Relaxed structures: Im-3m V(110) on P-3m1 Nd2O2Se(01-11)

10 cells of V(110) on 2 of Nd2O2Se(01-11), with [1-15] along [2-1-10]; the film is strained by +3.9% and −4.1% in the plane and +0.8% along its normal. The learned potential PET-MAD placed the film on the substrate, for up to three pairs of terminations. DFT then relaxed up to 6 Å on each side of the interface, with the rest of the substrate held and the rest of the film rigid, and the same atoms of each slab alone.

The interface (Nd24O24Se12V60), relaxed in r2SCAN+rVV10:
120
Lattice="-7.9811 0 0 1.9953 -7.8274 0 0 0 43.2" pbc="T T F"
O -5.989 -4.557 6.715
O -1.998 -4.557 6.715
Se -3.993 -0.203 7.232
Se -0.002 -0.203 7.232
Nd -3.996 -5.628 7.288
Nd -0.005 -5.628 7.288
Nd -5.989 -2.488 7.683
Nd -1.998 -2.488 7.683
O -3.991 -3.516 8.481
O 0 -3.516 8.481
O -3.992 -6.144 9.662
O -0.002 -6.144 9.662
Nd -5.99 -7.215 10.444
Nd -1.999 -7.215 10.444
Se -5.988 -1.695 10.615
Se -1.997 -1.695 10.615
Nd -3.992 -4.022 10.799
Nd -0.002 -4.022 10.799
O -5.986 -5.101 11.584
O -1.995 -5.101 11.584
O -5.986 -7.701 12.872
O -1.995 -7.701 12.872
Nd -5.986 -0.924 13.639
Nd -1.995 -0.924 13.639
Se -3.991 -3.25 13.778
Se 0 -3.25 13.778
Nd -5.986 -5.575 13.918
Nd -1.995 -5.575 13.918
O -3.991 -6.627 14.685
O 0 -6.627 14.685
O -5.986 -1.399 15.973
O -1.995 -1.399 15.973
Nd -3.991 -2.45 16.74
Nd 0 -2.45 16.74
Se -5.986 -4.776 16.879
Se -1.995 -4.776 16.879
Nd -3.991 -7.101 17.019
Nd 0 -7.101 17.019
O -3.991 -0.325 17.785
O 0 -0.325 17.785
O -3.983 -2.934 19.05
O 0.015 -2.921 19.049
Nd -1.979 -3.977 19.839
Nd -5.979 -3.973 19.851
Se -3.988 -6.322 20.055
Se 0.023 -6.309 20.07
Nd -3.963 -0.781 20.074
Nd 0.005 -0.815 20.115
O -5.928 -1.778 20.803
O -2.023 -1.801 20.793
O -2.009 -4.467 22.15
O -5.904 -4.413 22.171
Nd -3.96 -5.49 23.015
Nd 0.045 -5.415 23.039
Nd -1.73 -2.369 23.087
Nd -5.994 -2.261 23.075
Se 1.921 -7.819 23.57
Se -3.83 -0.14 23.619
O 0.181 -3.27 24.38
O -4.433 -3.565 24.517
V -2.054 -0.221 25.665
V -4.95 -7.237 25.812
V -1.993 -6.371 25.787
V -6.087 -3.451 25.803
V -3.184 -2.608 25.792
V -0.029 -1.737 25.765
V -1.007 -4.09 25.879
V -5.062 -0.828 25.927
V -4.015 -4.955 25.967
V 1.013 -5.822 26.096
V 1.472 -7.697 27.917
V -0.544 -6.087 27.928
V -2.525 -4.481 27.946
V 0.431 -3.739 27.922
V -4.564 -2.921 27.903
V -1.576 -2.149 27.851
V -6.553 -1.394 27.89
V -3.545 -0.579 27.888
V -3.51 -6.854 27.957
V -5.524 -5.306 27.995
V -3.053 -2.542 30.042
V -0.068 -1.78 30.018
V -5.055 -0.997 30.05
V -2.05 -0.233 30.045
V -5.032 -7.284 30.096
V -2.028 -6.464 30.065
V 0.939 -5.718 30.102
V -4.047 -4.903 30.079
V -1.075 -4.105 30.068
V -6.055 -3.339 30.071
V 1.427 -7.661 32.171
V -3.561 -6.878 32.171
V -0.568 -6.095 32.171
V -5.556 -5.312 32.171
V -2.563 -4.53 32.171
V 0.43 -3.747 32.171
V -4.559 -2.964 32.171
V -1.566 -2.182 32.171
V -6.554 -1.399 32.171
V -3.561 -0.616 32.171
V -5.062 -7.272 34.326
V -2.069 -6.49 34.326
V 0.924 -5.707 34.326
V -4.064 -4.924 34.326
V -1.071 -4.141 34.326
V -6.059 -3.359 34.326
V -3.066 -2.576 34.326
V -0.074 -1.793 34.326
V -5.062 -1.01 34.326
V -2.069 -0.228 34.326
V 1.416 -7.67 36.311
V -3.572 -6.888 36.311
V -0.579 -6.105 36.311
V -5.567 -5.322 36.311
V -2.574 -4.539 36.311
V 0.419 -3.757 36.311
V -4.57 -2.974 36.311
V -1.577 -2.191 36.311
V -6.565 -1.408 36.311
V -3.572 -0.626 36.311

The strained slab of Im-3m V(110) alone (V60), relaxed in r2SCAN+rVV10:
60
Lattice="-7.9811 0 0 1.9953 -7.8274 0 0 0 24" pbc="T T F"
V -4.981 -7.301 6.823
V -1.988 -6.518 6.823
V 1.005 -5.735 6.823
V -3.983 -4.953 6.823
V -0.99 -4.17 6.823
V -5.978 -3.387 6.823
V -2.985 -2.604 6.823
V 0.007 -1.822 6.823
V -4.981 -1.039 6.823
V -1.988 -0.256 6.823
V 1.506 -7.692 8.832
V -3.482 -6.909 8.832
V -0.49 -6.126 8.832
V -5.478 -5.343 8.832
V -2.485 -4.561 8.832
V 0.508 -3.778 8.832
V -4.48 -2.995 8.832
V -1.487 -2.212 8.832
V -6.476 -1.43 8.832
V -3.482 -0.647 8.832
V -4.978 -7.299 10.957
V -1.985 -6.516 10.957
V 1.008 -5.734 10.957
V -3.98 -4.951 10.957
V -0.987 -4.168 10.957
V -5.976 -3.385 10.957
V -2.983 -2.603 10.957
V 0.01 -1.82 10.957
V -4.978 -1.037 10.957
V -1.985 -0.255 10.957
V 1.506 -7.69 13.056
V -3.482 -6.907 13.056
V -0.489 -6.125 13.056
V -5.477 -5.342 13.056
V -2.484 -4.559 13.056
V 0.509 -3.777 13.056
V -4.479 -2.994 13.056
V -1.487 -2.211 13.056
V -6.475 -1.428 13.056
V -3.482 -0.646 13.056
V -4.983 -7.302 15.211
V -1.99 -6.519 15.211
V 1.003 -5.737 15.211
V -3.985 -4.954 15.211
V -0.992 -4.171 15.211
V -5.98 -3.388 15.211
V -2.987 -2.606 15.211
V 0.006 -1.823 15.211
V -4.983 -1.04 15.211
V -1.99 -0.257 15.211
V 1.495 -7.7 17.196
V -3.493 -6.917 17.196
V -0.5 -6.134 17.196
V -5.488 -5.352 17.196
V -2.495 -4.569 17.196
V 0.498 -3.786 17.196
V -4.491 -3.003 17.196
V -1.498 -2.221 17.196
V -6.486 -1.438 17.196
V -3.493 -0.655 17.196
